Relaxed structures from a DFT study of these cases:
- an inhibitor layer of (tert-butyl)(dimethylamino)dimethylsilane (bound by SiMe2(tBu)(NMe2) + H* → SiC6H15* + C2H7N) on methylated amorphous SiO2 (a model of SiOCH), with 2.8 Si-CH3 and 1.4 OH per nm²
- a full inhibitor layer of (tert-butyl)(dimethylamino)dimethylsilane (bound by SiMe2(tBu)(NMe2) + H* → SiC6H15* + C2H7N) on methylated amorphous SiO2 (a model of SiOCH), with 2.8 Si-CH3 and 1.4 OH per nm²

They can include metastable forms and reference structures, such as a clean host or a free molecule. Learned potentials proposed many of the starting structures, and made any amorphous part.

A slab (C4H20O56Si29), relaxed in r2SCAN+rVV10 with the first 34 atoms held:
109
Lattice="12.0481 0 0 -0.1842 12.0409 0 0 0 30" pbc="T T F"
H 6.495 8.504 6
H 1.397 2.37 6.221
H 5.891 4.253 6.189
H 11.44 11.547 6.235
O 0.269 11.591 6.618
O 0.771 2.226 6.933
O 8.161 3.645 7.092
H 10.633 4.226 7.212
Si 6.606 3.958 7.436
Si 6.571 8.685 7.449
Si 0.771 0.764 7.654
O 7.192 10.182 7.744
H 2.94 4.14 7.884
Si 9.444 3.98 8.027
O 5.941 2.668 8.148
O 7.549 7.546 8.092
O 5.076 8.57 8.086
O 2.237 0.405 8.21
O 6.488 5.182 8.481
O 9.145 0.083 8.704
O 11.695 0.874 8.784
O 9.067 5.368 8.81
O 3.884 10.753 8.875
O 9.703 2.679 8.951
Si 7.654 6.183 8.968
Si 7.948 10.878 9.001
Si 3.326 0.06 9.346
Si 10.2 1.178 9.301
Si 4.285 9.267 9.312
O 8.806 9.659 9.647
O 2.968 8.441 9.835
O 6.863 11.426 10.101
O 5.329 9.28 10.562
O 2.308 11.819 10.685
Si 3.014 4.298 9.332
O 3.009 5.892 9.471
O 4.473 1.164 9.663
Si 5.368 2.515 9.67
O 4.384 3.745 9.99
O 1.802 3.596 10.152
O 7.305 6.466 10.516
Si 2.849 7.024 10.582
O 6.538 2.628 10.81
O 10.324 1.084 10.903
Si 9.202 9.48 11.211
O 1.409 6.794 11.294
O 11.727 3.256 11.547
O 10.683 10.026 11.47
O 4.136 7.033 11.583
Si 1.299 3.316 11.668
O 9.018 7.968 11.72
Si 7.093 11.466 11.715
Si 10.469 2.326 11.933
O 9.043 3.151 11.877
Si 4.967 8.403 11.919
Si 7.578 2.412 12.04
Si 7.672 7.092 11.952
Si 2.008 0.296 12.131
O 7.931 0.846 12.064
O 8.182 10.355 12.096
O 1.966 1.929 12.217
O 0.318 11.83 12.332
O 6.408 7.969 12.518
O 1.688 4.575 12.644
O 5.864 11.26 12.744
Si 1.159 6.122 12.757
Si 11.44 10.598 12.774
O 3.971 9.25 12.866
O 7.998 5.963 13.034
O 0.283 9.348 13.272
O 2.736 11.623 13.265
O 10.767 1.799 13.417
O 11.7 6.128 13.36
O 7.07 2.759 13.54
H 9.215 3.893 13.735
O 1.935 7.17 13.747
O 10.419 11.227 13.886
Si 3.353 10.282 13.957
Si 1.135 8.478 14.344
Si 5.965 11.245 14.411
Si 10.315 0.684 14.502
O 9.172 4.279 14.619
Si 8.5 5.77 14.574
H 7.049 9.109 14.722
H 8.274 10.37 14.716
O 8.776 1.013 14.834
O 6.226 0.726 14.927
Si 7.378 1.865 14.911
Si 11.298 6.484 14.939
O 2.255 9.51 14.881
O 4.529 10.714 14.949
O 9.707 6.811 14.952
C 7.27 10.125 15.053
H 6.236 5.445 15.438
O 0.055 7.862 15.378
C 7.099 6.045 15.727
H 6.804 7.096 15.691
H 11.425 4.174 15.779
O 11.141 0.857 15.882
H 11.973 0.393 15.984
H 0.876 5.076 16.076
C 11.833 5.14 16.072
H 7.248 10.144 16.145
C 7.239 2.767 16.5
H 6.315 3.342 16.556
H 8.085 3.42 16.693
H 7.359 5.811 16.76
H 11.517 5.354 17.096
H 7.2 2.006 17.283
